Relaxed structures from a DFT study of Sb on Rh's site at the coherent twin boundary on (111) in Rh (Fm-3m)

They can include metastable forms and reference structures, such as a clean host or a free molecule. Learned potentials proposed many of the starting structures, and made any amorphous part.

A guest at one site (Rh191Sb), relaxed in r2SCAN:
192
Lattice="8.0634 -4.6554 0 0 9.3109 0 0 0 35.1183" pbc="T T T"
Rh 4.032 -2.328 -0.002
Rh 6.704 -2.301 -0.002
Sb 0 0 -0.002
Rh 2.719 0 -0.002
Rh 5.376 0 -0.002
Rh 4.032 2.328 -0.002
Rh 6.704 2.301 -0.002
Rh 1.359 2.354 -0.002
Rh 0 4.655 -0.002
Rh 2.688 4.655 -0.002
Rh 5.345 4.655 -0.002
Rh 1.359 6.956 -0.002
Rh 5.375 -3.103 2.201
Rh 1.363 -0.787 2.234
Rh 4.037 -0.781 2.202
Rh 6.721 -0.769 2.202
Rh 5.369 1.549 2.202
Rh 0 1.574 2.234
Rh 2.688 1.552 2.201
Rh 1.343 3.887 2.202
Rh 4.026 3.875 2.202
Rh 6.701 3.869 2.234
Rh 0 6.207 2.201
Rh 2.695 6.205 2.202
Rh 6.719 -3.879 4.407
Rh 2.698 -1.558 4.418
Rh 5.381 -1.552 4.399
Rh 1.344 0.776 4.407
Rh 4.029 0.772 4.399
Rh 6.717 0.781 4.399
Rh 0 3.116 4.418
Rh 2.683 3.103 4.399
Rh 5.365 3.098 4.418
Rh 1.346 5.436 4.399
Rh 4.035 5.427 4.399
Rh 0 7.759 4.407
Rh 4.032 -2.328 6.586
Rh 6.719 -2.328 6.592
Rh 0 0 6.588
Rh 2.688 0.001 6.592
Rh 5.376 0 6.588
Rh 1.345 2.328 6.592
Rh 4.031 2.327 6.586
Rh 6.72 2.327 6.592
Rh 0 4.656 6.586
Rh 2.688 4.655 6.588
Rh 5.375 4.656 6.592
Rh 1.344 6.982 6.592
Rh 5.376 -3.104 8.785
Rh 1.344 -0.776 8.787
Rh 4.032 -0.776 8.788
Rh 6.72 -0.775 8.788
Rh 0 1.552 8.787
Rh 2.688 1.552 8.785
Rh 5.375 1.552 8.788
Rh 1.344 3.88 8.788
Rh 4.031 3.879 8.788
Rh 6.72 3.88 8.787
Rh 0 6.208 8.785
Rh 2.688 6.207 8.788
Rh 4.032 -2.328 10.985
Rh 6.72 -2.327 10.985
Rh 0 0 10.984
Rh 2.688 0 10.985
Rh 5.376 0 10.984
Rh 1.344 2.328 10.985
Rh 4.032 2.328 10.985
Rh 6.719 2.328 10.985
Rh 0 4.656 10.985
Rh 2.688 4.655 10.984
Rh 5.375 4.655 10.985
Rh 1.344 6.983 10.985
Rh 6.719 -3.879 13.17
Rh 2.688 -1.552 13.17
Rh 5.375 -1.552 13.17
Rh 1.344 0.776 13.17
Rh 4.032 0.776 13.17
Rh 6.719 0.776 13.17
Rh 0 3.104 13.17
Rh 2.688 3.104 13.17
Rh 5.376 3.104 13.17
Rh 1.344 5.431 13.17
Rh 4.032 5.431 13.17
Rh 0 7.759 13.17
Rh 5.376 -3.104 15.364
Rh 1.344 -0.776 15.364
Rh 4.032 -0.776 15.364
Rh 6.72 -0.776 15.364
Rh 0 1.552 15.364
Rh 2.687 1.552 15.364
Rh 5.375 1.552 15.364
Rh 1.344 3.88 15.364
Rh 4.032 3.879 15.364
Rh 6.72 3.88 15.364
Rh 0 6.208 15.364
Rh 2.688 6.207 15.364
Rh 4.032 -2.328 17.557
Rh 6.72 -2.328 17.557
Rh 0 0 17.557
Rh 2.688 0 17.557
Rh 5.376 0 17.557
Rh 1.344 2.328 17.557
Rh 4.032 2.328 17.557
Rh 6.72 2.328 17.557
Rh 0 4.655 17.557
Rh 2.688 4.655 17.557
Rh 5.376 4.655 17.557
Rh 1.344 6.983 17.557
Rh 2.687 -1.552 19.75
Rh 5.375 -1.552 19.75
Rh 4.032 0.776 19.75
Rh 6.72 0.776 19.75
Rh 0 3.103 19.75
Rh 2.688 3.103 19.75
Rh 5.376 3.104 19.75
Rh 1.344 5.431 19.75
Rh 4.032 5.432 19.75
Rh 6.72 -3.88 19.75
Rh 1.344 0.776 19.75
Rh 0 7.759 19.75
Rh 5.376 -3.104 21.943
Rh 1.344 -0.776 21.944
Rh 4.032 -0.776 21.944
Rh 6.719 -0.776 21.944
Rh 0 1.552 21.944
Rh 2.688 1.552 21.943
Rh 5.375 1.552 21.944
Rh 1.344 3.88 21.944
Rh 4.032 3.879 21.944
Rh 6.719 3.879 21.944
Rh 0 6.207 21.943
Rh 2.688 6.207 21.944
Rh 4.032 -2.328 24.129
Rh 6.719 -2.328 24.129
Rh 0 0 24.13
Rh 2.688 0 24.129
Rh 5.376 0 24.13
Rh 1.344 2.328 24.129
Rh 4.032 2.328 24.129
Rh 6.72 2.327 24.129
Rh 0 4.655 24.129
Rh 2.688 4.655 24.13
Rh 5.375 4.656 24.129
Rh 1.344 6.983 24.129
Rh 6.72 -3.88 26.327
Rh 2.688 -1.552 26.329
Rh 5.375 -1.552 26.326
Rh 1.344 0.776 26.327
Rh 4.032 0.776 26.326
Rh 6.72 0.775 26.326
Rh 0 3.103 26.329
Rh 2.688 3.104 26.326
Rh 5.376 3.104 26.329
Rh 1.344 5.431 26.326
Rh 4.031 5.432 26.326
Rh 0 7.759 26.327
Rh 4.031 -2.327 28.528
Rh 6.72 -2.327 28.522
Rh 0 0 28.526
Rh 2.688 -0.001 28.522
Rh 5.376 0 28.525
Rh 1.344 2.328 28.522
Rh 4.032 2.328 28.528
Rh 6.719 2.328 28.522
Rh 0 4.655 28.528
Rh 2.688 4.655 28.525
Rh 5.375 4.655 28.522
Rh 1.345 6.983 28.522
Rh 5.365 -3.098 30.696
Rh 1.344 -0.776 30.707
Rh 4.029 -0.772 30.715
Rh 6.717 -0.781 30.715
Rh 0 1.552 30.707
Rh 2.698 1.558 30.696
Rh 5.381 1.552 30.715
Rh 1.346 3.875 30.715
Rh 4.035 3.884 30.715
Rh 6.719 3.879 30.707
Rh 0 6.195 30.696
Rh 2.683 6.208 30.715
Rh 6.701 -3.869 32.88
Rh 2.688 -1.552 32.913
Rh 5.369 -1.549 32.912
Rh 1.363 0.787 32.88
Rh 4.037 0.781 32.912
Rh 6.721 0.769 32.912
Rh 0 3.104 32.913
Rh 2.695 3.106 32.912
Rh 5.375 3.103 32.913
Rh 1.343 5.424 32.912
Rh 4.026 5.436 32.912
Rh 0 7.737 32.88
